Computed properties of YTiTa2O8 (I-4)

This crystal was built from LuTaO4 (I41/a; itself a constructed crystal) by replacing 50% of the Lu by Y in an ordered pattern, then replacing Lu by Ti.

How was it computed?
HSE06: hybrid DFT (VASP), gave the structure
r2SCAN: meta-GGA DFT (VASP), relaxed for itself
MACE-MPA-0: machine-learned potential, relaxed for itself

Computing times, on virtual CPUs of a shared AMD EPYC server
Method | k-points | One run
HSE06 (VASP) | 3×3×3 | 30 min on 16 CPUs
r2SCAN (VASP) | 7×7×7 | 3.4 min on 16 CPUs
MGGAC (VASP) | 7×7×7 | 5.7 min on 6 CPUs
mBJ (VASP) | 7×7×7 | 32 min on 8 CPUs
MACE-MPA-0 | n/a | under 1 s on 1 CPU
One run is the wall time to compute the 12-atom cell from scratch, at fixed geometry with those k-points, plus any analysis of its bands, orbitals and charges, which differs between methods. Semilocal runs correct the energies, forces and stresses of HSE06 (VASP) for a coarse k-mesh, and a single run's time leaves them out.

A machine-learned potential finds that this structure, once disturbed, distorts and gains at least 13 meV per atom. The HSE06 k-mesh is coarse, which can put its gap about 0.05 eV off. The spins were started parallel, and another order may lie lower.

What does the calculation predict?
Property | HSE06 | r2SCAN | MACE-MPA-0
Band gap (eV) | 2.99 | 0.82 | n/a
Formation energy (eV/atom) | −3.169 | −3.297 | −3.135
Spin moment per atom (μB) | 0.08 | 0.08 | n/a
Volume per atom (Å³) | 11.32 | 11.40 | 11.40
Harmonic-mean electron mass (m_e) | n/a | 3.221 | n/a

What is known of its stability?
At 0 K, MACE-MPA-0 finds it unstable, with imaginary vibration at the zone centre (down to 40i cm⁻¹).

Where are the atoms?
The crystal is tetragonal (I-4). Its primitive cell in fractional coordinates:
a, b, c = 6.375, 6.375, 6.375 Å; α, β, γ = 133.06°, 133.06°, 68.56°
O 0.6544 0.6044 0.4439
O 0.0883 0.6723 0.0657
O 0.3277 0.3934 0.416
O 0.3956 0.8394 0.05
O 0.1606 0.2106 0.5561
O 0.6066 0.0226 0.9343
O 0.9774 0.9117 0.584
O 0.7894 0.3456 0.95
Y 0.75 0.25 0.5
Ti 0 0 0
Ta 0.25 0.75 0.5
Ta 0.5 0.5 0